Relaxed structures: Fm-3m CaS(100) on I4/mmm Th2N2Te(101)

7 cells of CaS(100) on 4 of Th2N2Te(101), with [01-3] along [13-1]; the film is strained by +2.5% and −3.1% in the plane and +0.4% along its normal. The learned potential PET-MAD placed the film on the substrate, for up to three pairs of terminations. DFT then relaxed up to 6 Å on each side of the interface, with the rest of the substrate held and the rest of the film rigid, and the same atoms of each slab alone.

The interface (49 Ca, 40 N, 49 S, 20 Te and 40 Th atoms), relaxed in r2SCAN+rVV10:
198
Lattice="-6.1443 6.856 0 -10.2405 -6.856 0 0 0 51.2" pbc="T T F"
Th -10.243 -6.553 6.777
Th -12.292 0.303 6.777
Th -8.195 0.303 6.777
Th -4.099 0.303 6.777
N -14.339 1.239 6.861
N -10.243 1.239 6.861
N -6.147 1.239 6.861
N -2.05 1.239 6.861
Te -14.335 -2.185 7.837
Te -10.239 -2.185 7.837
Te -6.142 -2.185 7.837
Te -8.191 4.671 7.837
N -10.242 -5.853 8.824
N -12.29 1.003 8.824
N -8.194 1.004 8.824
N -4.098 1.003 8.824
Th -8.198 -4.729 9.048
Th -10.246 2.127 9.048
Th -6.15 2.127 9.048
Th -2.054 2.127 9.048
Th -12.291 -0.626 10.542
Th -8.195 -0.626 10.542
Th -4.099 -0.626 10.542
Th -6.147 6.23 10.542
N -14.338 0.517 10.794
N -10.242 0.517 10.794
N -6.146 0.517 10.794
N -2.05 0.517 10.794
Te -10.241 -3.185 11.766
Te -6.144 -3.185 11.766
Te -8.192 3.671 11.766
Te -4.096 3.671 11.766
N -12.289 -0.063 12.743
N -8.192 -0.063 12.743
N -4.096 -0.063 12.743
N -6.144 6.793 12.743
Th -14.337 1.025 13.084
Th -10.241 1.025 13.084
Th -6.144 1.025 13.084
Th -2.048 1.025 13.084
Th -12.289 -1.763 14.357
Th -8.192 -1.763 14.357
Th -4.096 -1.763 14.357
Th -6.144 5.093 14.357
N -14.337 -0.675 14.698
N -10.241 -0.675 14.698
N -6.144 -0.675 14.698
N -2.048 -0.675 14.698
Te -10.241 -4.409 15.675
Te -12.289 2.447 15.675
Te -8.192 2.447 15.675
Te -4.096 2.447 15.675
N -12.289 -1.287 16.652
N -8.192 -1.287 16.652
N -4.096 -1.287 16.652
N -6.144 5.569 16.652
Th -14.337 -0.198 16.993
Th -10.241 -0.198 16.993
Th -6.144 -0.198 16.993
Th -2.048 -0.198 16.993
Th -12.289 -2.987 18.266
Th -8.192 -2.987 18.266
Th -10.241 3.869 18.266
Th -6.144 3.869 18.266
N -14.337 -1.898 18.607
N -10.241 -1.899 18.607
N -6.144 -1.898 18.607
N -8.192 4.958 18.607
Te -10.241 -5.632 19.584
Te -12.289 1.224 19.584
Te -8.192 1.224 19.584
Te -4.096 1.224 19.584
N -12.282 -2.487 20.558
N -8.188 -2.478 20.564
N -4.107 -2.478 20.578
N -6.15 4.373 20.578
Th -14.33 -1.353 20.847
Th -10.241 -1.348 20.826
Th -6.146 -1.337 20.819
Th -2.048 -1.343 20.845
Th -12.267 -4.117 22.288
Th -8.182 -4.092 22.326
Th -6.155 2.803 22.346
Th -10.265 2.818 22.374
N -10.216 -3.011 22.49
N -6.162 -2.97 22.516
N -4.07 3.849 22.529
N -8.226 3.892 22.552
Te -10.292 -6.67 23.413
Te -12.337 0.158 23.467
Te -4.15 0.281 23.504
Te -8.272 0.295 23.61
N -6.124 3.717 24.511
N -12.217 -3.365 24.559
N -8.185 -3.229 24.631
Th -14.319 -2.254 24.627
Th -10.241 -2.161 24.558
Th -6.184 -2.052 24.572
N -10.283 3.77 24.639
Th -8.204 4.679 24.658
Ca -11.779 -4.816 26.506
Ca -7.923 -3.972 27.076
S -2.685 -0.488 27.23
Ca -5.232 1.121 27.208
S -15.26 0.425 27.255
S -10.345 -2.355 27.409
S -6.537 -1.376 27.375
Ca -9.018 0.202 27.392
S -11.515 1.526 27.419
S -7.726 2.613 27.353
S -3.88 3.534 27.391
Ca -10.226 3.883 27.413
Ca -12.775 -0.826 27.585
Ca -6.333 4.955 27.612
S -7.849 -3.829 30.146
Ca -2.726 -0.364 30.148
S -5.22 1.066 30.113
S -11.648 -4.819 30.197
Ca -10.314 -2.411 30.218
Ca -6.537 -1.391 30.203
S -9.016 0.086 30.189
Ca -15.341 0.624 30.161
Ca -11.525 1.581 30.219
Ca -7.704 2.536 30.213
Ca -3.836 3.467 30.229
S -10.184 4.025 30.215
S -12.818 -0.899 30.268
S -6.368 4.981 30.277
Ca -11.648 -4.81 33.042
Ca -7.844 -3.83 33.042
S -10.331 -2.361 33.042
S -6.528 -1.382 33.042
Ca -12.818 -0.892 33.042
S -2.724 -0.402 33.042
Ca -9.015 0.087 33.042
S -15.305 0.577 33.042
Ca -5.211 1.067 33.042
S -11.502 1.556 33.042
S -7.698 2.536 33.042
S -3.894 3.515 33.042
Ca -10.185 4.005 33.042
Ca -6.381 4.984 33.042
S -11.648 -4.81 35.894
S -7.844 -3.83 35.894
Ca -10.331 -2.361 35.894
Ca -6.528 -1.382 35.894
S -12.818 -0.892 35.894
Ca -2.724 -0.402 35.894
S -9.015 0.087 35.894
Ca -15.305 0.577 35.894
S -5.211 1.067 35.894
Ca -11.502 1.556 35.894
Ca -7.698 2.536 35.894
Ca -3.894 3.515 35.894
S -10.185 4.005 35.894
S -6.381 4.984 35.894
Ca -11.648 -4.81 38.746
Ca -7.844 -3.83 38.746
S -10.331 -2.361 38.746
S -6.528 -1.382 38.746
Ca -12.818 -0.892 38.746
S -2.724 -0.402 38.746
Ca -9.015 0.087 38.746
S -15.305 0.577 38.746
Ca -5.211 1.067 38.746
S -11.502 1.556 38.746
S -7.698 2.536 38.746
S -3.894 3.515 38.746
Ca -10.185 4.005 38.746
Ca -6.381 4.984 38.746
S -11.647 -4.811 41.571
S -7.844 -3.832 41.571
Ca -10.328 -2.364 41.606
Ca -6.525 -1.385 41.606
S -12.818 -0.893 41.571
Ca -2.721 -0.405 41.606
S -9.014 0.086 41.571
Ca -15.302 0.574 41.606
S -5.21 1.066 41.571
Ca -11.499 1.554 41.606
Ca -7.695 2.533 41.606
Ca -3.891 3.512 41.606
S -10.184 4.004 41.571
S -6.381 4.983 41.571
Ca -11.643 -4.814 44.366
Ca -7.839 -3.834 44.366
S -10.327 -2.364 44.45
S -6.523 -1.385 44.45
Ca -12.813 -0.896 44.366
S -2.72 -0.405 44.45
Ca -9.009 0.083 44.366
S -15.301 0.574 44.45
Ca -5.206 1.063 44.366
S -11.497 1.554 44.45
S -7.694 2.533 44.45
S -3.89 3.513 44.45
Ca -10.18 4.001 44.366
Ca -6.376 4.98 44.366

The strained slab of Fm-3m CaS(100) alone (49 Ca and 49 S atoms), relaxed in r2SCAN+rVV10:
98
Lattice="-6.1443 6.856 0 -10.2405 -6.856 0 0 0 30.24" pbc="T T F"
S -10.319 -2.316 6.564
S -6.516 -1.336 6.564
S -2.712 -0.357 6.564
S -15.293 0.623 6.564
S -11.489 1.602 6.564
S -7.686 2.581 6.564
S -3.882 3.561 6.564
Ca -11.635 -4.764 6.658
Ca -7.831 -3.786 6.659
Ca -12.805 -0.847 6.658
Ca -9.002 0.132 6.658
Ca -5.198 1.112 6.658
Ca -10.172 4.051 6.658
Ca -6.369 5.03 6.658
S -11.637 -4.763 9.438
S -7.833 -3.784 9.438
Ca -10.319 -2.315 9.416
Ca -6.516 -1.335 9.416
S -12.807 -0.845 9.438
Ca -2.712 -0.356 9.416
S -9.003 0.134 9.438
Ca -15.293 0.623 9.416
S -5.2 1.113 9.438
Ca -11.49 1.603 9.416
Ca -7.687 2.583 9.416
Ca -3.883 3.562 9.416
S -10.174 4.052 9.438
S -6.37 5.031 9.438
Ca -11.638 -4.761 12.268
Ca -7.834 -3.782 12.268
S -10.321 -2.313 12.268
S -6.518 -1.333 12.268
Ca -12.808 -0.844 12.268
S -2.714 -0.354 12.268
Ca -9.005 0.136 12.268
S -15.295 0.625 12.268
Ca -5.201 1.115 12.268
S -11.492 1.605 12.268
S -7.688 2.584 12.268
S -3.884 3.564 12.268
Ca -10.175 4.053 12.268
Ca -6.371 5.033 12.268
S -11.638 -4.761 15.121
S -7.834 -3.782 15.121
Ca -10.321 -2.313 15.121
Ca -6.518 -1.333 15.121
S -12.808 -0.844 15.121
Ca -2.714 -0.354 15.121
S -9.005 0.136 15.121
Ca -15.295 0.625 15.121
S -5.201 1.115 15.121
Ca -11.492 1.605 15.121
Ca -7.688 2.584 15.121
Ca -3.884 3.564 15.121
S -10.175 4.053 15.121
S -6.371 5.033 15.121
Ca -11.638 -4.761 17.973
Ca -7.834 -3.782 17.973
S -10.321 -2.313 17.973
S -6.518 -1.333 17.973
Ca -12.808 -0.844 17.973
S -2.714 -0.354 17.973
Ca -9.005 0.136 17.973
S -15.295 0.625 17.973
Ca -5.201 1.115 17.973
S -11.492 1.605 17.973
S -7.688 2.584 17.973
S -3.884 3.564 17.973
Ca -10.175 4.053 17.973
Ca -6.371 5.033 17.973
S -11.637 -4.763 20.798
S -7.834 -3.783 20.798
Ca -10.318 -2.316 20.833
Ca -6.515 -1.337 20.833
S -12.808 -0.845 20.798
Ca -2.711 -0.357 20.833
S -9.004 0.135 20.798
Ca -15.292 0.622 20.833
S -5.2 1.114 20.798
Ca -11.489 1.602 20.833
Ca -7.685 2.581 20.833
Ca -3.881 3.561 20.833
S -10.174 4.052 20.798
S -6.371 5.032 20.798
Ca -11.633 -4.766 23.593
Ca -7.829 -3.786 23.593
Ca -12.803 -0.848 23.593
Ca -8.999 0.132 23.593
Ca -5.196 1.111 23.593
Ca -10.17 4.049 23.593
Ca -6.366 5.029 23.593
S -10.317 -2.316 23.677
S -6.513 -1.336 23.677
S -2.71 -0.357 23.677
S -15.291 0.623 23.677
S -11.487 1.602 23.677
S -7.684 2.581 23.677
S -3.88 3.561 23.677
